Relaxed surfaces of Zr27O11 (P321)

Miller indices refer to the conventional cell with roughly a = 5.6 Å, c = 23.9 Å. A slab's termination, or an adsorbate's site, needn't be the most stable one. Unless it was free, the lattice is the bulk crystal's, which may come from another functional.

A (0001) slab (22 O and 54 Zr atoms), relaxed in r2SCAN:
76
Lattice="5.6079 0 0 0 9.7132 0 0 0 38.856" pbc="T T F"
O 0.003 0.013 8.021
O 2.771 1.616 8.02
O 0.039 6.48 8.022
Zr 4.623 1.607 8.919
Zr 4.697 8.082 8.918
Zr 1.841 0.027 8.98
Zr 1.87 3.183 9.042
Zr 4.753 4.882 8.988
Zr 1.83 6.498 9.053
O 5.586 3.225 10.306
O 2.83 8.108 10.294
Zr 3.697 0.003 11.582
Zr 0.946 1.652 11.575
Zr 3.744 3.192 11.552
Zr 0.883 4.86 11.571
Zr 3.781 6.517 11.566
Zr 0.967 8.06 11.594
O 2.793 1.631 12.879
O 0.009 6.465 12.884
Zr 1.842 0.046 14.198
Zr 4.647 1.582 14.195
Zr 1.918 3.237 14.213
Zr 4.655 4.891 14.206
Zr 1.848 6.434 14.209
Zr 4.713 8.093 14.194
O 2.808 4.858 15.51
O 5.601 9.711 15.502
Zr 0.887 1.617 16.809
Zr 3.763 3.276 16.814
Zr 0.96 4.817 16.816
Zr 3.693 6.477 16.817
Zr 0.952 8.134 16.813
Zr 3.756 9.676 16.811
O 0.003 3.237 18.121
O 2.799 8.096 18.12
Zr 1.912 0.001 19.429
Zr 4.653 1.656 19.428
Zr 1.849 3.201 19.428
Zr 4.716 4.856 19.427
Zr 1.843 6.515 19.428
Zr 4.647 8.055 19.428
O 2.806 1.62 20.735
O 5.603 6.474 20.736
Zr 3.764 0.039 22.04
Zr 0.959 1.581 22.042
Zr 3.691 3.239 22.047
Zr 0.952 4.894 22.045
Zr 3.756 6.436 22.043
Zr 0.889 8.093 22.039
O 0.004 9.711 23.346
O 2.797 4.858 23.354
Zr 4.722 1.62 24.644
Zr 4.652 8.135 24.647
Zr 1.851 9.679 24.65
Zr 1.843 3.274 24.661
Zr 4.646 4.81 24.658
Zr 1.909 6.477 24.662
O 5.597 3.226 25.978
O 2.813 8.105 25.972
Zr 0.94 1.664 27.304
Zr 3.75 3.204 27.281
Zr 0.893 4.854 27.274
Zr 3.771 6.51 27.262
Zr 0.977 8.053 27.29
Zr 3.687 9.709 27.285
O 2.782 1.631 28.55
O 0.026 6.461 28.562
Zr 4.674 1.674 29.814
Zr 4.634 8.071 29.803
Zr 1.819 3.249 29.937
Zr 4.645 4.829 29.876
Zr 1.893 6.488 29.938
Zr 1.949 9.688 29.868
O 5.575 3.24 30.836
O 2.807 4.844 30.835
O 2.843 8.089 30.834

A (11-24) slab (55 O and 135 Zr atoms), relaxed in r2SCAN with the first 63 atoms held:
190
Lattice="9.7132 0 0 0 26.361 0 0 0 27.5285" pbc="T T F"
O 4.857 20.396 11.547
O 8.094 20.384 11.542
O 1.619 20.408 11.553
Zr 1.656 24.884 11.619
Zr 4.86 24.914 11.557
Zr 8.054 24.887 11.614
O 3.238 14.333 11.795
O 1.619 8.396 12.102
O 0 2.473 12.416
Zr 1.612 18.238 12.575
Zr 4.878 18.227 12.598
Zr 8.08 18.222 12.608
O 8.094 22.923 12.735
Zr 3.279 12.363 12.912
Zr 9.675 12.365 12.907
O 6.475 16.676 12.896
Zr 6.472 12.334 12.972
Zr 4.853 15.121 13.149
Zr 1.656 6.429 13.219
Zr 8.057 6.429 13.219
O 4.857 10.765 13.216
Zr 1.659 15.094 13.207
Zr 8.058 15.091 13.212
Zr 4.857 6.402 13.278
Zr 0.039 0.497 13.524
Zr 6.434 0.495 13.529
O 3.238 4.842 13.529
Zr 0.037 9.169 13.524
Zr 3.24 9.197 13.463
Zr 6.436 9.17 13.521
Zr 3.241 0.467 13.589
Zr 1.617 3.283 13.781
Zr 4.82 3.254 13.842
Zr 8.133 3.256 13.839
O 1.619 25.266 13.837
Zr 1.634 20.966 13.898
Zr 4.835 20.971 13.888
Zr 8.101 20.982 13.865
O 0 19.203 14.085
O 3.238 19.191 14.079
O 6.475 19.215 14.09
Zr 0.003 23.721 14.094
Zr 3.198 23.694 14.152
Zr 6.512 23.691 14.157
O 8.094 13.14 14.333
O 6.475 7.203 14.64
O 4.857 1.28 14.953
Zr 0.021 17.034 15.136
Zr 3.223 17.029 15.146
Zr 6.469 17.045 15.112
O 3.238 21.73 15.273
Zr 4.818 11.172 15.444
Zr 8.136 11.17 15.449
O 1.619 15.483 15.434
Zr 1.616 11.141 15.51
Zr 3.201 13.898 15.749
Zr 6.515 13.901 15.744
Zr 9.71 13.928 15.687
Zr 0 5.209 15.816
Zr 3.2 5.236 15.757
Zr 6.513 5.236 15.757
O 0 9.572 15.753
Zr 8.096 8.004 16.001
Zr 1.627 20.528 7.623
O 6.511 19.159 7.698
Zr 4.779 20.555 7.809
Zr 8.186 20.619 7.829
O 4.863 13.197 7.943
Zr 6.452 14.775 7.95
Zr 9.709 14.831 7.874
O 8.108 25.298 7.942
Zr 3.226 14.787 7.955
Zr 8.02 17.545 8.145
Zr 1.63 17.558 8.108
Zr 4.853 17.557 8.123
Zr 8.095 8.914 8.181
O 3.258 7.282 8.259
Zr 1.612 8.861 8.279
Zr 4.854 8.85 8.257
Zr 6.393 11.609 8.448
Zr 9.699 11.579 8.425
O 1.698 1.349 8.546
Zr 6.512 3.006 8.541
Zr 3.295 11.581 8.464
Zr 3.285 2.903 8.573
Zr 0.063 2.97 8.586
Zr 1.673 5.676 8.799
Zr 4.778 5.687 8.776
Zr 8.097 5.683 8.753
Zr 8.128 23.424 8.806
Zr 0.025 26.188 8.858
Zr 1.544 23.211 9.005
Zr 6.535 26.132 9.018
Zr 4.969 23.252 9.056
Zr 3.167 26.119 9.101
O 8.068 15.575 9.222
O 3.323 21.503 9.21
O 6.47 21.525 9.21
O 9.677 21.544 9.219
O 6.46 9.642 9.535
O 4.852 3.716 9.865
Zr 0.028 19.417 10.121
Zr 3.227 19.419 10.145
Zr 6.486 19.422 10.089
O 3.23 24.133 10.14
Zr 4.813 13.572 10.345
Zr 8.125 13.572 10.33
O 1.635 17.845 10.344
Zr 1.607 13.571 10.389
Zr 6.513 7.652 10.648
O 0.014 11.974 10.646
Zr 9.698 16.33 10.566
Zr 9.708 7.643 10.711
Zr 3.2 7.66 10.658
Zr 3.203 16.286 10.658
Zr 6.512 16.306 10.661
Zr 8.094 10.419 10.879
Zr 1.58 1.717 10.953
Zr 4.9 1.712 10.974
Zr 8.11 1.684 10.983
O 8.104 6.057 10.968
Zr 1.58 10.379 10.979
Zr 4.907 10.4 10.98
Zr 6.474 4.502 11.211
O 6.476 0.121 11.266
Zr 3.284 4.477 11.293
Zr 9.667 4.454 11.296
Zr 6.479 22.121 11.433
Zr 9.703 22.137 11.422
Zr 3.239 22.163 11.385
O 8.094 3.642 16.087
Zr 1.575 7.976 16.054
Zr 4.867 8 16.068
Zr 1.615 25.614 16.097
Zr 8.11 25.607 16.127
Zr 4.905 25.712 16.087
Zr 3.293 19.821 16.345
Zr 6.484 19.824 16.338
Zr 9.653 19.839 16.336
Zr 9.663 2.037 16.371
Zr 3.239 2.085 16.388
Zr 6.469 2.092 16.389
O 6.453 24.095 16.402
O 1.628 18.082 16.543
O 8.082 18.057 16.527
O 4.841 18.061 16.57
Zr 1.609 22.459 16.742
Zr 8.012 22.528 16.72
Zr 4.804 22.596 16.695
O 3.244 11.912 16.878
O 1.62 5.977 17.179
O 9.71 0.033 17.489
Zr 1.618 15.917 17.63
Zr 4.888 15.846 17.72
Zr 8.058 15.805 17.733
O 8.053 20.559 17.781
Zr 9.637 9.942 18.005
Zr 3.311 9.961 17.951
Zr 1.522 12.69 18.094
Zr 4.834 12.721 18.125
O 6.459 14.257 18.127
Zr 6.454 9.859 18.195
Zr 1.681 4.035 18.267
Zr 8.008 4.04 18.329
Zr 7.943 12.568 18.292
Zr 9.62 6.753 18.395
Zr 4.824 3.934 18.522
Zr 3.179 6.802 18.457
O 4.768 8.364 18.481
Zr 6.248 6.653 18.604
Zr 0.048 24.449 18.586
Zr 7.994 0.826 18.715
O 9.686 17.048 18.689
O 3.189 17.06 18.693
Zr 8.117 18.6 18.73
Zr 6.376 24.485 18.652
Zr 1.54 0.872 18.772
O 3.124 2.44 18.81
O 6.517 17.03 18.756
Zr 4.842 18.514 18.81
Zr 1.554 18.689 18.755
Zr 3.185 24.351 18.824
Zr 4.602 0.735 18.942
Zr 6.288 21.219 19.049
Zr 3.117 21.214 19.132
Zr 9.616 21.308 19.141
O 1.508 22.843 19.134
O 8.088 10.699 19.169
O 6.46 4.795 19.488
O 4.813 25.226 19.799

A (11-25) slab (55 O and 135 Zr atoms), relaxed in r2SCAN with the first 67 atoms held:
190
Lattice="9.7132 0 0 4.8566 27.6706 0 0 0 26.8433" pbc="T T F"
O 1.619 3.219 11.229
Zr 9.716 1.656 11.344
Zr 8.057 10.768 11.304
Zr 11.37 10.768 11.304
Zr 3.198 1.624 11.398
Zr 6.512 1.621 11.403
Zr 4.857 10.735 11.36
O 3.238 9.159 11.468
Zr 3.279 16.705 11.542
Zr 9.675 16.708 11.537
Zr 4.82 7.549 11.633
Zr 1.617 7.583 11.575
Zr 8.133 7.551 11.63
Zr 6.472 16.671 11.6
O 4.857 15.086 11.698
Zr 11.326 22.586 11.746
Zr 3.24 13.502 11.801
Zr 4.878 22.573 11.768
Zr 8.08 22.567 11.777
Zr 6.436 13.47 11.856
Zr 9.75 13.468 11.859
O 6.475 21.001 11.922
Zr 4.853 19.429 12.032
Zr 8.058 19.394 12.091
Zr 11.372 19.397 12.086
O 8.094 27.237 12.335
O 4.857 5.482 12.559
O 6.475 11.409 12.79
O 8.094 17.349 13.028
O 6.475 23.42 13.344
O 9.713 23.409 13.337
O 12.951 23.397 13.331
Zr 4.835 25.187 13.304
Zr 8.101 25.2 13.282
Zr 11.347 25.181 13.313
Zr 1.577 3.41 13.486
Zr 4.895 3.412 13.481
Zr 8.097 3.376 13.543
O 6.475 1.798 13.646
Zr 3.2 9.348 13.721
Zr 6.513 9.348 13.721
Zr 1.656 0.201 13.821
Zr 4.86 0.236 13.761
Zr 8.054 0.203 13.816
Zr 9.713 9.315 13.778
O 8.094 7.738 13.885
Zr 3.277 6.13 14.047
Zr 6.473 6.163 13.992
Zr 4.818 15.287 13.955
Zr 8.136 15.284 13.959
Zr 11.329 15.25 14.017
Zr 9.676 6.128 14.051
O 9.713 13.665 14.116
Zr 8.096 12.081 14.218
Zr 12.936 21.146 14.194
Zr 6.469 21.165 14.163
Zr 9.734 21.152 14.185
Zr 4.894 12.047 14.277
Zr 11.293 12.049 14.273
O 11.332 19.58 14.34
Zr 9.71 18.009 14.449
Zr 3.201 17.974 14.509
Zr 6.515 17.976 14.504
O 12.951 25.816 14.752
O 9.713 4.061 14.976
O 11.332 9.988 15.207
O 3.238 15.928 15.446
O 3.242 2.124 7.809
O 4.87 8.287 7.98
O 6.484 14.265 8.188
O 8.084 20.178 8.393
Zr 3.264 0.2 8.452
O 6.541 4.601 8.596
Zr 5.066 6.332 8.643
Zr 6.44 0.031 8.696
O 6.475 26.182 8.733
Zr 4.901 27.667 8.727
Zr 4.868 3.011 8.788
Zr 8.132 6.188 8.792
Zr 1.669 6.25 8.84
O 9.755 26.196 8.786
O 12.952 26.174 8.796
Zr 1.674 2.949 8.938
O 8.168 10.611 8.867
Zr 6.688 12.331 8.894
Zr 8.003 2.956 8.971
Zr 6.491 9.076 9.024
Zr 9.758 12.168 9.029
Zr 3.319 12.202 9.088
O 9.791 16.553 9.109
Zr 8.295 18.274 9.148
Zr 3.324 8.957 9.192
Zr 9.628 8.961 9.241
Zr 8.117 15.026 9.237
Zr 4.928 18.127 9.312
Zr 11.379 18.106 9.271
O 11.415 22.568 9.332
Zr 6.535 24.102 9.281
Zr 4.938 14.913 9.418
Zr 9.702 20.987 9.428
Zr 11.259 14.912 9.475
Zr 13.032 24.04 9.534
Zr 9.703 24.053 9.488
Zr 6.556 20.899 9.619
Zr 12.908 20.859 9.7
O 8.094 0.938 9.895
O 9.696 6.921 10.142
O 11.328 12.87 10.373
O 12.948 18.823 10.605
Zr 3.236 4.796 11.035
Zr 6.441 4.787 11.031
O 4.785 24.818 11.041
O 8.166 24.771 10.988
O 11.356 24.793 10.989
Zr 6.486 26.529 10.979
Zr 9.696 26.583 10.973
Zr 12.936 26.594 11.006
Zr 9.75 4.816 11.056
O 8.106 22.007 15.73
Zr 6.503 23.772 15.713
Zr 9.689 23.78 15.687
Zr 12.963 23.788 15.661
O 4.826 22.039 15.756
O 11.365 22.053 15.765
Zr 6.421 1.953 15.91
Zr 9.752 1.986 15.923
Zr 3.246 1.93 16.014
O 1.601 0.369 16.095
Zr 1.66 7.922 16.149
Zr 8.046 7.906 16.146
Zr 4.861 7.88 16.245
Zr 4.86 26.45 16.22
O 3.23 6.305 16.331
Zr 11.362 26.422 16.267
Zr 8.054 26.455 16.293
Zr 1.629 4.693 16.439
Zr 9.656 13.849 16.385
Zr 3.295 13.861 16.376
Zr 4.827 4.687 16.499
Zr 8.139 4.678 16.487
Zr 6.476 13.823 16.475
Zr 4.878 19.78 16.527
Zr 8.071 19.758 16.507
Zr 11.309 19.801 16.527
O 4.852 12.244 16.564
Zr 3.248 10.629 16.672
Zr 6.443 10.63 16.738
Zr 9.761 10.617 16.722
O 6.466 18.179 16.711
Zr 11.385 16.515 16.934
Zr 4.851 16.596 16.908
Zr 8.047 16.574 16.931
O 8.109 24.367 17.193
O 4.88 2.59 17.418
O 6.499 8.537 17.654
O 8.106 14.512 17.891
O 12.937 20.539 17.926
O 6.525 20.546 18.032
O 9.661 20.544 17.973
Zr 8.118 22.306 18.014
Zr 4.916 22.326 18.05
Zr 11.337 22.353 18.062
Zr 4.946 0.525 18.32
Zr 8.056 0.544 18.29
Zr 1.629 0.551 18.348
Zr 6.565 6.471 18.549
Zr 9.666 6.492 18.531
Zr 9.75 24.959 18.542
Zr 12.951 24.955 18.527
Zr 3.243 6.499 18.577
Zr 6.463 24.908 18.616
Zr 11.275 12.47 18.747
O 11.32 26.54 18.675
Zr 3.253 3.21 18.831
Zr 6.489 3.266 18.757
Zr 9.734 3.27 18.75
Zr 8.18 12.449 18.79
Zr 4.848 12.455 18.811
Zr 9.753 18.466 18.793
Zr 12.885 18.474 18.796
O 8.084 4.834 18.91
Zr 6.476 18.52 18.893
Zr 1.634 9.22 18.978
Zr 8.108 9.223 18.993
Zr 4.864 9.148 19.064
O 9.7 10.802 19.144
Zr 3.22 15.209 19.185
Zr 6.434 15.166 19.248
Zr 9.692 15.261 19.217
O 11.309 16.837 19.301

A (10-10) slab (33 O and 81 Zr atoms), relaxed in r2SCAN:
114
Lattice="5.6079 0 0 0 23.856 0 0 0 28.0306" pbc="T T F"
O 5.601 13.207 7.542
Zr 3.894 4.135 7.649
O 0.01 5.366 7.568
Zr 1.651 6.646 7.607
Zr 3.829 9.347 7.599
Zr 1.674 11.9 7.596
Zr 3.974 14.521 7.589
Zr 1.763 17.158 7.609
Zr 4.012 19.758 7.595
O 0.037 21.079 7.612
Zr 1.758 1.467 7.767
Zr 1.737 22.331 7.797
O 0.204 0.018 8.087
Zr 4.564 6.718 9.021
O 2.694 8.022 9.008
Zr 1.056 14.531 9.002
O 2.918 15.846 9.015
Zr 0.905 4.063 9.145
Zr 4.631 11.918 9.095
Zr 1.033 19.72 9.119
Zr 4.632 22.312 9.125
Zr 4.682 1.498 9.238
Zr 0.839 9.311 9.162
Zr 4.774 17.148 9.182
O 2.771 23.835 9.239
Zr 1.86 6.672 10.716
Zr 3.674 9.302 10.698
Zr 3.725 14.484 10.719
Zr 1.928 17.113 10.707
O 0.003 2.798 10.804
Zr 3.785 4.111 10.799
O 5.524 10.609 10.765
Zr 1.748 11.915 10.792
O 0.07 18.441 10.777
Zr 3.853 19.764 10.793
Zr 1.851 1.506 10.868
Zr 1.839 22.319 10.872
O 0.011 23.854 10.93
Zr 4.567 11.899 12.335
Zr 1.014 19.71 12.345
O 2.82 0.011 12.436
Zr 4.698 1.524 12.419
Zr 0.969 4.106 12.373
O 2.799 5.408 12.366
Zr 4.629 6.744 12.404
Zr 0.845 9.334 12.391
O 2.746 13.22 12.36
Zr 0.932 14.555 12.393
Zr 4.733 17.159 12.39
O 2.836 21.017 12.407
Zr 4.67 22.326 12.421
Zr 1.831 6.725 13.938
Zr 3.733 14.522 13.943
O 5.603 0 14.015
Zr 1.896 1.53 14.044
Zr 3.706 4.143 14.007
O 5.583 8.028 14.016
Zr 1.836 11.928 14.015
O 5.583 15.828 14.015
Zr 3.706 19.713 14.024
Zr 1.896 22.326 13.987
Zr 3.733 9.334 14.088
Zr 1.831 17.131 14.092
Zr 4.67 1.53 15.61
O 2.836 2.839 15.623
Zr 4.733 6.697 15.641
Zr 0.932 9.301 15.638
Zr 0.845 14.522 15.64
Zr 4.629 17.112 15.626
Zr 4.698 22.332 15.611
O 2.82 23.845 15.594
Zr 1.014 4.146 15.686
O 2.746 10.636 15.67
Zr 4.567 11.957 15.696
O 2.799 18.448 15.665
Zr 0.969 19.75 15.657
O 0.011 0.002 17.1
Zr 1.839 1.537 17.158
Zr 3.853 4.092 17.238
Zr 1.748 11.942 17.239
Zr 3.785 19.745 17.232
O 0.003 21.058 17.227
Zr 1.851 22.35 17.162
O 0.07 5.415 17.253
Zr 1.928 6.743 17.323
Zr 3.725 9.372 17.311
O 5.524 13.247 17.266
Zr 3.674 14.554 17.332
Zr 1.86 17.184 17.315
O 2.771 0.021 18.791
Zr 4.774 6.708 18.849
Zr 4.682 22.359 18.793
Zr 4.632 1.544 18.906
Zr 1.033 4.136 18.911
Zr 4.631 11.938 18.936
Zr 0.839 14.545 18.868
Zr 0.905 19.793 18.886
O 2.918 8.01 19.016
Zr 1.056 9.325 19.029
O 2.694 15.834 19.023
Zr 4.564 17.138 19.01
O 0.204 23.838 19.944
Zr 1.737 1.525 20.234
Zr 1.758 22.389 20.263
O 0.037 2.777 20.418
Zr 4.012 4.098 20.436
Zr 1.763 6.698 20.421
Zr 3.974 9.335 20.442
Zr 1.674 11.956 20.435
Zr 3.829 14.509 20.431
Zr 1.651 17.21 20.423
Zr 3.894 19.721 20.382
O 5.601 10.649 20.489
O 0.01 18.49 20.463

A (11-24) slab (55 O and 135 Zr atoms), relaxed in r2SCAN with the first 67 atoms held:
190
Lattice="9.7132 0 0 0 26.361 0 0 0 27.3738" pbc="T T F"
O 6.475 2.484 11.458
Zr 3.277 6.835 11.46
Zr 9.676 6.833 11.464
Zr 6.49 24.545 11.52
Zr 9.692 24.55 11.51
Zr 3.244 24.561 11.487
Zr 4.86 0.939 11.716
O 1.619 22.794 11.712
O 4.857 22.782 11.706
O 8.094 22.77 11.701
Zr 1.656 0.909 11.778
Zr 8.054 0.912 11.773
O 3.238 16.719 11.954
O 1.619 10.782 12.261
O 0 4.859 12.575
Zr 1.612 20.624 12.734
Zr 4.878 20.613 12.757
Zr 8.08 20.608 12.767
O 8.094 25.309 12.894
Zr 3.279 14.749 13.071
Zr 6.472 14.72 13.131
Zr 9.675 14.751 13.066
O 6.475 19.062 13.055
Zr 4.853 17.507 13.308
Zr 1.656 8.815 13.378
Zr 4.857 8.788 13.437
Zr 8.057 8.815 13.378
O 4.857 13.151 13.375
Zr 1.659 17.48 13.366
Zr 8.058 17.477 13.371
Zr 3.24 11.583 13.622
Zr 0.039 2.883 13.683
Zr 3.241 2.853 13.748
Zr 6.434 2.881 13.688
O 3.238 7.228 13.688
Zr 0.037 11.555 13.683
Zr 6.436 11.556 13.68
Zr 1.617 5.669 13.94
O 1.619 1.291 13.996
Zr 4.82 5.64 14.001
Zr 8.133 5.642 13.998
Zr 4.835 23.357 14.047
Zr 8.101 23.368 14.024
Zr 1.634 23.352 14.057
O 0 21.589 14.244
O 3.238 21.577 14.238
O 6.475 21.601 14.249
Zr 0.003 26.107 14.253
Zr 3.198 26.08 14.311
Zr 6.512 26.077 14.316
O 8.094 15.526 14.492
O 6.475 9.589 14.799
O 4.857 3.666 15.112
Zr 0.021 19.42 15.295
Zr 3.223 19.415 15.305
Zr 6.469 19.431 15.272
O 3.238 24.116 15.432
Zr 4.818 13.558 15.603
Zr 8.136 13.556 15.608
O 1.619 17.869 15.593
Zr 1.616 13.527 15.669
Zr 9.71 16.314 15.846
Zr 3.2 7.622 15.916
Zr 6.513 7.622 15.916
O 0 11.958 15.912
Zr 3.201 16.284 15.908
Zr 6.515 16.287 15.903
O 0.034 7.305 7.736
O 6.513 21.537 7.849
Zr 1.624 22.904 7.768
Zr 0.015 17.222 8.036
Zr 4.778 22.929 7.952
Zr 8.189 22.993 7.968
O 8.101 1.332 8.088
O 4.882 15.582 8.107
Zr 3.246 17.174 8.112
Zr 6.472 17.157 8.11
Zr 1.639 19.945 8.266
Zr 4.856 19.938 8.285
Zr 8.026 19.929 8.298
O 3.341 9.671 8.403
Zr 4.929 11.225 8.413
Zr 1.724 11.299 8.421
Zr 8.171 11.317 8.399
Zr 0.24 5.429 8.6
Zr 0.012 13.995 8.597
Zr 3.304 13.978 8.639
Zr 6.409 13.999 8.612
O 1.71 3.714 8.715
Zr 1.669 8.153 8.72
Zr 3.311 5.277 8.754
Zr 6.567 5.346 8.813
Zr 8.193 8.055 8.886
Zr 8.124 25.812 8.925
Zr 0.007 2.22 9.01
Zr 4.799 8.065 8.951
Zr 1.542 25.613 9.119
Zr 3.153 2.118 9.243
Zr 6.53 2.146 9.185
Zr 4.961 25.65 9.168
O 3.338 23.883 9.342
O 6.467 23.905 9.342
O 9.672 23.926 9.346
O 8.079 17.965 9.382
O 6.493 12.04 9.705
O 4.86 6.105 10.039
Zr 6.488 21.808 10.244
O 3.226 0.158 10.284
Zr 0.029 21.804 10.28
Zr 3.227 21.804 10.303
Zr 4.828 15.963 10.511
Zr 8.136 15.97 10.492
O 1.637 20.234 10.504
Zr 1.616 15.957 10.551
Zr 9.7 18.724 10.726
Zr 0.035 9.994 10.826
Zr 3.232 10.043 10.815
Zr 6.55 10.058 10.825
O 0.018 14.37 10.813
Zr 3.204 18.673 10.819
Zr 6.514 18.694 10.817
Zr 1.602 4.057 11.133
Zr 4.903 4.087 11.15
Zr 8.093 4.055 11.145
O 8.1 8.449 11.122
Zr 1.576 12.762 11.143
Zr 4.91 12.781 11.134
Zr 8.101 12.824 11.058
Zr 6.472 6.902 11.4
Zr 0.001 7.549 15.975
Zr 1.559 1.674 16.235
Zr 4.899 1.704 16.235
Zr 1.557 10.35 16.216
Zr 4.862 10.382 16.227
Zr 8.085 10.394 16.235
Zr 8.096 1.64 16.308
O 8.08 6.012 16.259
O 6.449 0.11 16.546
Zr 3.253 22.203 16.496
Zr 6.498 22.217 16.513
Zr 9.676 22.223 16.496
Zr 3.239 4.419 16.559
Zr 9.639 4.411 16.551
Zr 6.437 4.465 16.553
O 1.635 20.465 16.728
O 4.844 20.466 16.717
O 8.093 20.451 16.687
Zr 4.842 24.917 16.825
Zr 1.638 24.89 16.866
Zr 8.044 24.929 16.898
O 3.244 14.299 17.038
O 1.607 8.345 17.335
O 9.693 2.428 17.664
Zr 1.624 18.301 17.791
Zr 4.893 18.246 17.89
Zr 8.069 18.187 17.896
O 8.093 22.953 17.943
Zr 3.306 12.348 18.109
Zr 9.636 12.334 18.17
Zr 1.517 15.076 18.251
Zr 4.829 15.113 18.285
O 6.457 16.65 18.286
Zr 1.668 6.396 18.427
Zr 6.444 12.242 18.363
Zr 7.991 6.409 18.494
Zr 7.934 14.953 18.452
Zr 9.616 9.122 18.562
Zr 3.159 9.18 18.615
O 4.75 10.745 18.644
Zr 3.191 0.501 18.711
Zr 4.8 6.31 18.664
Zr 0.073 0.473 18.757
Zr 6.456 0.484 18.769
Zr 6.227 9.031 18.769
O 6.524 19.423 18.916
O 9.7 19.433 18.851
O 3.228 19.459 18.86
Zr 4.889 20.981 18.946
Zr 8.106 20.986 18.889
Zr 1.541 3.248 18.959
Zr 4.749 3.186 18.973
Zr 8.019 3.164 18.972
O 3.125 4.801 18.977
Zr 1.597 21.032 18.955
Zr 3.222 23.672 19.242
O 8.083 13.084 19.33
Zr 6.435 23.635 19.325
Zr 0.017 23.669 19.258
O 1.59 25.25 19.262
O 6.436 7.163 19.646
